Relaxed structures: Im-3m Mo(110) on P-6m2 WC(10-10)

12 cells of Mo(110) on 10 of WC(10-10), with [1-11] along [1-21-3]; the film is strained by −0.8% and −1.4% in the plane and +0.8% along its normal. The learned potential PET-MAD placed the film on the substrate, for up to three pairs of terminations. DFT then relaxed up to 6 Å on each side of the interface, with the rest of the substrate held and the rest of the film rigid, and the same atoms of each slab alone.

The interface (C50Mo72W50), relaxed in r2SCAN+rVV10:
172
Lattice="-5.6658 5.8098 0 -8.4986 -5.8098 0 0 0 38.4" pbc="T T F"
W -8.501 -2.905 7.349
W -5.668 -2.905 7.349
W -11.334 0 7.349
W -8.501 0 7.349
W -5.668 0 7.349
W -2.835 0 7.349
W -0.002 0 7.349
W -8.501 2.905 7.349
W -5.668 2.905 7.349
W -2.835 2.905 7.349
C -7.086 -4.358 8.075
C -9.918 -1.453 8.075
C -7.086 -1.453 8.075
C -4.253 -1.453 8.075
C -9.918 1.452 8.075
C -7.086 1.452 8.075
C -4.253 1.452 8.075
C -1.42 1.452 8.075
C -7.086 4.357 8.075
C -4.253 4.357 8.075
W -8.5 -4.357 9.78
W -11.333 -1.452 9.78
W -8.5 -1.452 9.78
W -5.667 -1.452 9.78
W -2.834 -1.452 9.78
W -11.333 1.452 9.78
W -8.5 1.452 9.78
W -5.667 1.452 9.78
W -2.834 1.452 9.78
W -5.667 4.357 9.78
C -9.92 -2.905 10.636
C -7.087 -2.905 10.636
C -4.254 -2.905 10.636
C -12.753 0 10.636
C -9.92 0 10.636
C -7.087 0 10.636
C -4.254 0 10.636
C -1.421 0 10.636
C -7.087 2.905 10.636
C -4.254 2.905 10.636
W -8.499 -2.905 12.31
W -5.666 -2.905 12.31
W -11.331 0 12.31
W -8.499 0 12.31
W -5.666 0 12.31
W -2.833 0 12.31
W 0 0 12.31
W -8.499 2.905 12.31
W -5.666 2.905 12.31
W -2.833 2.905 12.31
C -7.082 -4.357 13.149
C -9.915 -1.452 13.149
C -7.082 -1.453 13.149
C -4.249 -1.452 13.149
C -9.915 1.452 13.149
C -7.082 1.452 13.149
C -4.249 1.452 13.149
C -1.416 1.452 13.149
C -7.082 4.357 13.149
C -4.249 4.357 13.149
W -8.499 -4.357 14.802
W -11.331 -1.453 14.802
W -2.836 -1.457 14.844
W -8.493 -1.447 14.818
W -5.662 -1.448 14.844
W -5.667 1.449 14.84
W -2.836 1.444 14.818
W -11.329 1.46 14.817
W -8.497 1.456 14.84
W -5.671 4.351 14.818
C -9.905 -2.9 15.612
C -12.758 -0.006 15.612
C -9.915 -0.002 15.641
C -4.25 2.907 15.641
C -7.073 -2.89 15.65
C -7.08 0.002 15.69
C -4.255 0 15.698
C -1.425 -0.015 15.65
C -9.909 2.905 15.697
C -7.084 2.903 15.69
W -8.49 -5.802 17.301
W -11.326 -2.899 17.276
W -8.507 -2.913 17.301
W -11.337 -0.006 17.276
W -8.509 -0.016 17.34
W -5.655 2.921 17.341
W -5.666 -2.907 17.371
W -5.673 0.003 17.392
W -2.833 0.002 17.371
W -8.491 2.901 17.392
C -7.074 -4.358 17.917
C -1.424 1.453 17.918
C -9.938 -1.473 18.134
C -12.724 -1.432 18.134
C -9.945 1.383 18.114
C -4.219 1.521 18.115
C -7.082 1.452 18.164
C -7.132 -1.459 18.267
C -4.249 -1.452 18.346
C -7.032 4.363 18.267
Mo -7.006 -4.168 19.894
Mo -8.842 -2.097 19.935
Mo -10.547 -0.153 19.902
Mo -1.493 1.26 19.895
Mo -3.618 3.054 19.902
Mo -5.323 4.998 19.935
Mo -5.795 -1.69 20.009
Mo -2.704 -1.218 20.009
Mo -7.49 0.237 19.954
Mo -4.49 0.663 20.002
Mo -9.675 2.237 20.002
Mo -6.675 2.665 19.954
Mo -10.396 -2.412 22.144
Mo -12.268 -0.497 22.144
Mo -8.499 -4.359 22.2
Mo -7.32 -1.945 22.247
Mo -9.204 0.02 22.192
Mo -6.138 0.491 22.228
Mo -3.059 0.964 22.222
Mo -11.106 1.938 22.222
Mo -8.027 2.41 22.228
Mo -4.961 2.881 22.192
Mo -6.845 4.846 22.247
Mo -4.25 -1.454 22.295
Mo -6.968 -4.13 24.438
Mo -8.859 -2.181 24.442
Mo -10.746 -0.248 24.43
Mo -1.531 1.222 24.439
Mo -3.418 3.149 24.43
Mo -5.306 5.082 24.442
Mo -5.789 -1.697 24.461
Mo -2.71 -1.212 24.461
Mo -7.678 0.238 24.451
Mo -4.601 0.736 24.451
Mo -9.563 2.165 24.451
Mo -6.486 2.663 24.451
Mo -8.499 -4.359 26.683
Mo -10.387 -2.422 26.683
Mo -7.318 -1.938 26.683
Mo -4.249 -1.454 26.683
Mo -12.276 -0.486 26.683
Mo -9.207 -0.002 26.683
Mo -6.138 0.482 26.683
Mo -3.069 0.967 26.683
Mo -11.095 1.935 26.683
Mo -8.027 2.419 26.683
Mo -4.958 2.903 26.683
Mo -6.846 4.84 26.683
Mo -6.961 -4.117 28.923
Mo -8.85 -2.18 28.923
Mo -5.781 -1.696 28.923
Mo -2.712 -1.212 28.923
Mo -10.739 -0.244 28.923
Mo -7.67 0.24 28.923
Mo -4.601 0.724 28.923
Mo -1.532 1.209 28.923
Mo -9.558 2.177 28.923
Mo -6.489 2.661 28.923
Mo -3.42 3.145 28.923
Mo -5.309 5.082 28.923
Mo -8.494 -4.361 31.077
Mo -10.383 -2.425 31.077
Mo -7.314 -1.941 31.077
Mo -4.245 -1.456 31.077
Mo -12.271 -0.488 31.077
Mo -9.202 -0.004 31.077
Mo -6.133 0.48 31.077
Mo -3.064 0.964 31.077
Mo -11.091 1.933 31.077
Mo -8.022 2.417 31.077
Mo -4.953 2.901 31.077
Mo -6.842 4.838 31.077

The strained slab of Im-3m Mo(110) alone (Mo72), relaxed in r2SCAN+rVV10:
72
Lattice="-5.6658 5.8098 0 -8.4986 -5.8098 0 0 0 25.6" pbc="T T F"
Mo -6.967 -4.123 7.286
Mo -8.857 -2.18 7.285
Mo -5.787 -1.696 7.283
Mo -2.717 -1.216 7.284
Mo -10.747 -0.247 7.284
Mo -7.675 0.232 7.285
Mo -4.606 0.718 7.285
Mo -1.538 1.205 7.286
Mo -9.566 2.175 7.287
Mo -6.497 2.661 7.285
Mo -3.428 3.143 7.285
Mo -5.316 5.078 7.284
Mo -8.499 -4.362 9.426
Mo -10.385 -2.425 9.427
Mo -7.316 -1.942 9.428
Mo -4.248 -1.457 9.429
Mo -12.275 -0.489 9.429
Mo -9.207 -0.005 9.429
Mo -6.139 0.48 9.427
Mo -3.069 0.963 9.427
Mo -11.095 1.932 9.426
Mo -8.025 2.415 9.427
Mo -4.956 2.9 9.427
Mo -6.846 4.837 9.429
Mo -6.965 -4.119 11.673
Mo -8.852 -2.184 11.672
Mo -5.784 -1.7 11.673
Mo -2.715 -1.215 11.673
Mo -10.741 -0.247 11.673
Mo -7.673 0.238 11.673
Mo -4.603 0.722 11.673
Mo -1.534 1.206 11.673
Mo -9.561 2.174 11.673
Mo -6.492 2.658 11.672
Mo -3.423 3.142 11.672
Mo -5.312 5.079 11.672
Mo -8.5 -4.362 13.916
Mo -10.389 -2.425 13.916
Mo -7.32 -1.941 13.916
Mo -4.251 -1.457 13.916
Mo -12.277 -0.489 13.916
Mo -9.209 -0.005 13.916
Mo -6.14 0.479 13.916
Mo -3.071 0.964 13.916
Mo -11.097 1.932 13.916
Mo -8.028 2.416 13.916
Mo -4.959 2.9 13.916
Mo -6.848 4.837 13.916
Mo -6.963 -4.12 16.156
Mo -8.852 -2.183 16.156
Mo -5.783 -1.699 16.156
Mo -2.714 -1.215 16.156
Mo -10.74 -0.247 16.156
Mo -7.671 0.237 16.156
Mo -4.603 0.721 16.156
Mo -1.533 1.206 16.156
Mo -9.56 2.174 16.156
Mo -6.491 2.658 16.156
Mo -3.422 3.142 16.156
Mo -5.311 5.079 16.156
Mo -8.496 -4.364 18.31
Mo -10.384 -2.428 18.31
Mo -7.315 -1.944 18.31
Mo -4.247 -1.459 18.31
Mo -12.273 -0.491 18.31
Mo -9.204 -0.007 18.31
Mo -6.135 0.477 18.31
Mo -3.066 0.961 18.31
Mo -11.093 1.93 18.31
Mo -8.024 2.414 18.31
Mo -4.955 2.898 18.31
Mo -6.843 4.835 18.31
